Relaxed structures: amorphous Si65La18Al17 oxide

A learned potential made each cell by melting and quenching, and set its density. DFT then relaxed only the atoms.

A cell of the glass (Al5La5O51Si18), relaxed in r2SCAN:
79
Lattice="10.4985 0 0 0 10.4985 0 0 0 10.4985" pbc="T T T"
O 0.825 0.18 0.007
O 10.007 2.63 0.097
Al 9.333 4.209 0.143
Si 8.38 9.278 0.22
O 5.788 0.955 0.255
O 6.637 6.534 0.253
O 8.81 0.298 0.577
Si 3.708 7.944 0.747
O 3.293 6.414 1.094
O 2.555 8.946 1.156
Si 3.09 2.663 1.383
O 5.124 8.321 1.452
O 7.822 8.454 1.526
O 7.134 2.81 1.57
Si 6.497 7.475 1.573
Al 1.594 10.34 1.567
Si 5.937 1.773 1.679
La 10.221 6.9 1.682
O 9.005 4.845 1.81
O 2.287 1.39 1.914
O 2.456 4.071 1.943
O 4.595 2.631 1.969
Si 2.845 5.563 2.414
Al 8.003 3.663 2.803
O 0.536 9.581 2.819
O 6.016 0.692 2.905
O 6.583 6.714 2.962
O 1.569 6.365 3.059
O 4.026 5.646 3.533
O 8.917 2.415 3.571
Al 5.748 5.568 3.946
O 6.866 4.232 4.083
Si 5.582 0.383 4.438
O 9.098 8.846 4.442
Si 0.069 9.638 4.376
O 4.163 10.21 4.768
O 10.424 0.687 4.915
Si 9.627 2.125 4.944
O 6.789 9.975 5.078
O 0.004 3.437 5.304
O 5.523 1.757 5.376
La 2.569 7.035 5.367
O 1 8.805 5.418
Si 7.97 9.043 5.6
O 5.502 5.86 5.709
O 2.019 5.031 5.895
O 8.536 2.024 6.205
O 7.35 7.642 6.166
Si 1.1 3.814 6.445
La 6.477 3.425 6.471
La 3.495 1.057 6.632
O 1.836 2.432 6.781
Si 6.081 6.888 6.818
O 8.721 9.714 6.885
O 4.838 7.888 7.179
Al 8.494 0.851 7.501
O 2.739 9.366 7.672
O 4.466 3.106 7.825
O 0.341 4.384 7.794
O 6.517 5.987 8.091
O 1.133 6.906 8.208
La 0.428 9.035 8.219
O 6.991 1.265 8.306
Si 4.104 8.827 8.317
O 4.944 10.217 8.547
O 9.783 0.802 8.648
Si 1.103 5.406 8.82
O 2.659 4.894 8.953
Si 3.868 3.815 9.173
Si 6.251 0.289 9.373
O 7.91 4.487 9.638
Si 6.571 5.362 9.64
O 3.966 7.954 9.638
O 7.167 9.45 9.631
O 5.172 4.573 9.831
O 3.257 2.74 10.246
O 0.199 5.383 10.224
O 9.616 8.36 10.216
Si 10.009 1.088 10.251

A cell of the glass (Al5La5O51Si18), relaxed in r2SCAN:
79
Lattice="10.4985 0 0 0 10.4985 0 0 0 10.4985" pbc="T T T"
La 1.599 0.098 0.015
O 0.781 8.453 0.021
La 4.837 8.52 0.279
O 9.676 1.433 0.376
La 8.69 7.871 0.797
O 2.789 6.94 0.915
O 6.355 4.09 0.97
Si 6.125 2.507 1.222
O 7.676 6.197 1.715
O 6.657 9.032 1.687
O 3.149 9.84 1.655
O 3.258 4.422 1.811
O 5.065 6.306 1.773
O 7.51 1.906 1.91
Si 9.16 1.874 1.9
Si 6.391 5.325 2.046
Si 3.451 5.972 2.07
O 9.714 3.366 2.234
O 4.999 2.387 2.374
O 9.793 0.707 2.774
Al 3.264 3.129 3.049
O 10.355 5.868 2.96
O 9.594 8.457 3.182
Si 3.388 10.279 3.211
Si 0.075 4.268 3.294
Si 6.435 9.212 3.285
O 3.015 1.334 3.477
O 1.539 3.629 3.524
O 3.057 6.629 3.489
O 5.042 10.121 3.488
O 6.306 4.675 3.574
O 6.32 7.84 4.031
O 7.529 10.2 3.99
Si 9.966 7.089 4.054
Al 9.351 10.075 4.054
O 2.707 9.179 4.198
La 6.113 1.673 4.395
O 3.983 4.037 4.486
Si 2.471 7.624 4.673
O 8.111 2.377 4.816
O 10 4.214 4.818
O 0.879 7.349 4.818
Si 5.397 4.722 4.961
O 8.726 6.794 5.018
Al 7.086 7.226 5.469
O 10.097 10.317 5.574
Si 9.044 3.279 5.729
O 5.808 6.016 5.784
O 5.691 3.509 6.124
O 3.17 7.26 6.06
La 1.879 3.584 6.167
O 1.963 1.49 6.643
O 10.078 2.464 6.637
Al 0.34 0.863 6.722
O 8.221 4.242 6.738
O 7.089 8.392 6.789
O 3.987 4.942 7.648
Al 3.712 6.782 7.63
Si 5.178 3.845 7.679
O 0.88 5.047 7.662
O 4.72 2.35 8.184
Si 6.368 8.742 8.154
Si 7.989 4.106 8.322
O 4.994 7.843 8.344
O 5.926 10.376 8.299
O 10.488 0.76 8.581
O 6.42 4.381 8.576
O 8.341 2.587 8.857
O 2.579 7.27 8.909
Si 0.146 4.848 9.037
Si 5.038 1.02 9.087
O 9.001 5.126 9.077
Si 9.786 2.025 9.333
O 0.321 3.274 9.513
O 3.725 0.222 9.621
O 7.114 8.429 9.58
O 0.653 5.855 10.227
Si 1.672 7.114 10.204
O 5.826 1.611 10.405

A cell of the glass (Al5La5O53Si19), relaxed in r2SCAN:
82
Lattice="10.6293 0 0 0 10.6293 0 0 0 10.6293" pbc="T T T"
O 2.379 8.033 0.056
O 5.295 1.916 0.153
Si 4.51 3.366 0.205
O 2.903 3.29 0.261
O 0.68 1.712 0.393
Si 1.281 3.177 0.527
O 7.686 0.715 0.63
La 4.627 7.293 0.795
O 4.989 4.488 1.31
O 10.391 10.225 1.268
O 1.158 6.297 1.448
La 8.153 9.131 1.457
Al 6.432 1.432 1.701
O 0.915 3.584 2.073
O 7.05 3.025 2.188
O 5.987 8.34 2.409
O 4.854 1.623 2.548
Si 6.039 4.172 2.569
O 6.796 0.033 2.806
O 1.791 10.106 2.775
Si 0.246 10.515 2.818
O 6.714 5.601 2.885
O 2.842 7.706 2.897
Si 1.613 6.539 2.999
O 0.163 1.403 3.337
Si 1.097 2.757 3.475
Si 5.829 9.566 3.494
O 2.655 2.384 3.587
Si 2.773 9.174 3.614
O 4.219 9.834 3.593
O 8.431 7.381 3.699
O 9.901 9.5 3.668
Si 4.239 2.324 3.798
O 4.992 3.845 3.835
O 2.36 5.372 3.756
O 0.396 7.173 3.856
Si 7.472 6.139 4.255
Si 9.768 8.013 4.469
O 0.729 3.412 4.918
O 8.242 5 5.043
O 6.353 9.388 4.987
O 2.128 9.031 5.099
O 6.252 6.68 5.197
O 4.51 1.826 5.31
La 3.927 5.492 5.458
O 9.539 8.003 6.04
Al 5.893 8.159 6.067
O 4.147 7.826 6.154
O 2.17 1.858 6.531
Si 0.984 2.973 6.492
Si 2.994 8.944 6.473
Si 3.705 1.337 6.64
O 3.755 10.35 6.672
O 10.222 2.582 7.135
La 8.331 3.851 7.051
O 5.163 4.842 7.144
O 1.593 4.275 7.374
O 6.48 8.44 7.686
O 2.193 8.553 7.778
O 4.455 1.835 7.934
O 9.936 5.379 8.054
La 8.878 7.434 8.285
O 7.261 5.551 8.501
Si 0.73 4.901 8.646
Si 5.665 5.254 8.616
O 7.485 2.362 8.766
O 6.521 0.134 8.926
Al 5.774 1.921 9.007
Si 6.03 9.207 9.061
O 1.495 6.146 9.335
Al 2.701 9.132 9.34
O 5.248 3.838 9.439
O 9.625 0.154 9.465
O 4.885 6.361 9.465
O 4.474 9.184 9.532
Al 8.073 0.919 9.582
O 1.62 10.383 9.759
O 0.531 3.942 9.948
O 6.937 8.462 10.202
O 10.215 7.681 10.336
Si 0.293 0.275 10.43
Si 1.053 7.068 10.625

A cell of the glass (Al5La5O51Si18), relaxed in r2SCAN:
79
Lattice="10.4985 0 0 0 10.4985 0 0 0 10.4985" pbc="T T T"
O 1.838 2.064 0.055
O 9.893 2.943 0.077
O 6.243 1.704 0.498
Al 5.707 6.489 0.481
O 9.914 7.668 0.497
La 6.489 9.678 0.553
O 7.362 7.121 0.789
O 4.979 4.968 0.887
Si 1.003 7.842 0.859
Si 0.676 2.632 0.985
O 9.205 5.27 0.974
Al 10.173 10.199 1.259
Si 8.836 6.799 1.363
O 1.534 6.463 1.53
O 5.076 7.688 1.723
O 1.035 9.182 1.748
O 8.512 9.943 1.723
O 0.158 1.407 2.049
O 0.913 3.875 1.969
Si 6.112 1.969 2.099
Si 4.589 4.55 2.375
O 4.865 2.942 2.571
Si 1.56 5.24 2.582
O 5.71 0.5 2.661
O 7.416 2.656 2.802
O 3.06 4.731 2.858
O 9.054 7.123 2.952
O 5.415 5.583 3.349
Si 4.949 7.169 3.268
Si 0.043 1.423 3.758
O 3.46 7.303 3.852
O 8.509 4.856 4.015
O 0.831 5.696 3.978
La 8.245 9.311 3.997
La 3.701 0.869 4.136
O 10.2 10.434 4.112
Si 8.012 3.366 4.15
O 5.954 8.005 4.258
O 1.406 1.952 4.425
O 9.408 2.455 4.414
Al 9.621 6.147 4.44
O 6.979 3.218 5.397
O 4.057 9.518 5.413
O 9.703 7.818 5.481
O 6.738 10.044 5.532
O 3.961 2.371 5.626
Si 5.566 8.973 5.604
La 2.49 6.882 5.726
O 2.481 4.588 6.231
O 9.895 5.316 6.239
La 0.566 3.222 6.328
Si 3.585 3.46 6.732
Si 6.471 3.751 6.875
O 5.659 7.956 6.882
O 4.939 4.34 6.963
Si 9.844 8.271 7.062
O 7.455 5.012 7.244
O 0.97 8.176 7.422
Si 8.925 5.586 7.538
O 9.416 9.754 7.546
O 2.627 2.681 7.847
O 6.483 2.536 7.894
O 8.963 7.173 7.879
O 3.385 7.976 7.941
O 0.128 1.565 8.1
Si 5.009 8.104 8.378
Si 2.08 8.748 8.564
O 2.263 10.32 8.566
Si 9.577 0.418 8.728
O 9.632 4.797 8.784
Al 1.809 1.468 8.888
O 5.339 9.477 9.128
O 8.126 0.897 9.221
O 5.374 6.884 9.342
Al 7.045 2.261 9.493
O 7.522 3.844 10.028
O 1.804 8.022 9.966
O 10.358 10.39 10.034
Si 9.025 4.263 10.231

A cell of the glass (Al5La5O53Si19), relaxed in r2SCAN:
82
Lattice="10.6293 0 0 0 10.6293 0 0 0 10.6293" pbc="T T T"
O 7.989 9.238 0.015
O 8.695 3.09 0.106
O 0.732 2.217 0.166
O 0.012 9.262 0.23
Si 9.791 1.875 0.352
O 3.767 6.038 0.421
Si 7.344 7.896 0.679
O 10.529 5.336 0.793
Al 7.163 3.102 1.057
O 8.652 6.982 1.101
O 6.078 1.824 1.375
Si 0.345 9.086 1.812
O 9.312 1.477 1.879
Si 9.963 6.355 1.879
O 1.901 9.64 1.925
O 6.384 8.115 1.967
O 3.275 3.887 2.145
La 5.028 5.435 2.079
O 0.401 7.527 2.207
O 2.605 1.326 2.529
O 7.342 4.246 2.453
O 9.824 9.766 2.733
Al 5.744 1.099 2.893
O 4.476 10.162 2.908
Si 2.808 10.425 3.042
Si 8.902 0.459 3.099
O 7.29 0.28 3.217
O 9.48 5.667 3.232
Si 3.185 2.725 3.262
Al 5.495 8.673 3.36
O 4.364 7.301 3.636
O 4.646 2.204 3.747
Si 8.238 4.756 3.746
O 2.05 3.181 4.323
O 9.449 0.995 4.525
O 8.927 3.52 4.501
O 2.204 10.084 4.477
O 7.352 5.668 4.736
O 6.159 8.914 4.936
Si 3.642 6.82 5.047
O 2.165 7.522 5.078
O 3.9 5.253 5.244
Si 9.399 2.312 5.469
Si 1.792 9.013 5.652
Si 1.596 3.46 5.874
O 0.218 9.072 6.046
O 0.247 2.555 6.09
O 5.872 3.331 6.095
O 1.131 4.997 6.276
O 4.345 7.528 6.324
Al 7.714 6.165 6.381
Si 5.724 8.422 6.388
Al 4.356 4.079 6.545
O 8.279 2.204 6.648
O 9.168 7.047 6.667
O 2.893 3.152 6.757
O 2.644 9.466 6.924
Si 7.07 3.187 7.14
O 6.644 7.339 7.135
Si 10.184 8.134 7.216
O 7.759 4.69 7.422
O 5.271 9.612 7.399
Si 1.111 5.662 7.772
O 0.789 7.265 7.801
Si 3.771 9.988 7.965
O 4.921 4.659 8.214
O 3.535 0.893 8.303
O 9.565 9.044 8.449
O 6.456 2.639 8.578
O 2.516 5.618 8.569
O 0.066 4.871 8.729
La 4.458 6.976 9.077
Si 5.32 3.551 9.364
O 3.587 9.232 9.404
La 8.68 5.252 9.66
O 9.397 0.691 9.914
Si 9.37 9.709 9.916
O 3.968 2.946 10.024
O 6.629 6.969 10.218
La 2.882 0.909 10.361
O 6.228 4.206 10.601
La 1.976 4.521 10.625

A cell of the glass (Al5La5O53Si19), relaxed in r2SCAN:
82
Lattice="10.6293 0 0 0 10.6293 0 0 0 10.6293" pbc="T T T"
O 6.449 1.173 0.088
O 7.118 9.228 0.097
O 2.416 2.787 0.154
O 10.32 8.552 0.288
La 8.748 6.844 0.538
Si 1.013 2.158 0.658
Si 7.264 10.597 0.891
O 8.769 0.454 1.134
La 8.53 2.921 1.066
O 4.66 3.785 1.127
O 1.104 0.681 1.204
O 6.341 7.072 1.426
O 0.443 3.121 1.929
O 8.985 5.031 2.064
O 6.538 10.468 2.349
La 10.613 9.76 2.394
Si 4.319 4.171 2.663
O 4.245 8.166 2.695
O 2.72 4.084 2.846
Si 5.477 7.095 2.801
O 9.784 7.323 2.785
O 4.835 5.631 3.003
O 7.731 2.172 3.075
Si 1.205 3.717 3.216
Si 9.609 5.814 3.343
Si 7.181 0.757 3.528
O 2.006 9.476 3.463
O 5.071 3.195 3.696
O 0.479 5.082 3.772
Si 3.055 8.352 3.778
O 2.393 6.943 4.133
O 6.318 7.475 4.099
O 8.387 10.446 4.21
O 1.191 2.596 4.395
O 5.958 0.895 4.632
O 8.758 5.559 4.671
Si 5.137 2.244 4.99
O 3.982 8.646 5.314
O 3.6 2.017 5.446
Al 1.783 6.012 5.424
Al 5.797 8.177 5.564
Si 2.174 2.757 5.691
O 2.448 4.395 5.792
Si 8.303 10.044 5.808
O 0.2 6.695 6.108
O 9.669 9.2 6.112
O 6.958 9.281 6.151
O 5.908 2.862 6.293
Al 9.26 5.785 6.278
O 1.559 8.933 6.435
O 8.316 0.847 6.599
Si 3.044 8.335 6.685
O 2.854 6.721 6.778
Si 0.135 8.234 6.8
O 5.627 6.994 6.899
O 1.563 2.254 7.048
O 8.325 6.952 7.154
Al 6.921 1.727 7.252
O 9.337 4.411 7.369
La 4.308 4.815 7.455
Si 6.92 6.676 7.832
O 6.783 5.009 7.932
O 3.761 9.079 7.894
La 10.236 1.764 8.013
O 5.9 0.681 8.14
O 0.051 7.94 8.386
O 7.821 2.659 8.482
Si 8.147 4.24 8.478
O 10.395 10.425 8.916
O 4.687 2.614 9.413
O 6.826 7.133 9.352
Si 5.292 1.096 9.544
O 3.563 4.862 9.504
Si 0.347 9.097 9.545
Si 3.503 9.284 9.505
O 1.941 9.178 9.783
O 8.495 4.77 9.945
O 4.092 0.098 9.954
O 10.468 2.476 10.223
O 4.287 8.134 10.269
Si 3.773 3.553 10.404
Al 5.93 7.97 10.591
